Relaxed surfaces of FeMnKO4 (P21/m)

Miller indices refer to the conventional cell with roughly a = 5.1 Å, b = 5.9 Å, c = 6.6 Å, beta = 105.0°. A slab's termination, or an adsorbate's site, needn't be the most stable one. Unless it was free, the lattice is the bulk crystal's, which may come from another functional.

A (001) slab (4 Fe, 4 K, 4 Mn and 16 O atoms, net moment 8 μB), relaxed in r2SCAN+U:
28
Lattice="5.1205 0 0 0 5.8324 0 0 0 28.2067" pbc="T T F"
K 0.031 1.458 8.047
O 4.38 0.011 9.927
O 1.648 1.458 9.937
O 4.38 2.905 9.927
O 1.631 4.374 9.943
Fe 3.421 1.458 10.934
Fe 3.427 4.374 10.885
Mn 0.874 2.924 10.955
Mn 0.874 5.825 10.955
O 0.098 1.458 11.948
O 0.091 4.374 11.936
O 2.5 2.923 11.951
O 2.5 5.825 11.951
K 3.602 1.458 14.125
K 1.603 4.374 14.082
O 2.704 0.007 16.255
O 5.114 1.458 16.271
O 2.704 2.909 16.255
O 5.107 4.374 16.259
Mn 4.33 0.007 17.252
Fe 1.777 1.458 17.322
Mn 4.33 2.909 17.252
Fe 1.783 4.374 17.273
O 3.573 1.458 18.264
O 0.824 2.927 18.28
O 3.557 4.374 18.27
O 0.824 5.821 18.28
K 0.053 4.374 20.16

A (001) slab (4 Fe, 4 K, 4 Mn and 16 O atoms, net moment 6.3 μB), relaxed in r2SCAN+U with the first 10 atoms held:
28
Lattice="5.1205 0 0 0 5.8324 0 0 0 26.0615" pbc="T T F"
Mn 0.881 0 10.945
Fe 3.436 1.458 10.87
Mn 0.881 2.916 10.945
Fe 3.447 4.374 11.02
O 0.096 1.458 11.929
O 2.502 0.015 11.965
O 2.502 2.901 11.965
O 0.116 4.374 11.954
K 3.608 1.458 14.096
K 1.596 4.374 14.111
K 0.186 1.458 7.953
K 3.231 4.374 7.979
O 1.681 1.458 9.894
O 4.371 2.931 9.873
O 1.675 4.374 9.927
O 4.371 5.818 9.873
O 0.032 1.458 16.139
O 2.706 0.029 16.204
O 2.706 2.887 16.204
O 0.048 4.374 16.188
Mn 4.393 0.011 17.177
Fe 1.837 1.458 17.216
Mn 4.393 2.905 17.177
Fe 1.847 4.374 17.376
O 0.919 0.077 18.127
O 3.631 1.458 18.125
O 0.919 2.84 18.127
O 3.657 4.374 18.148
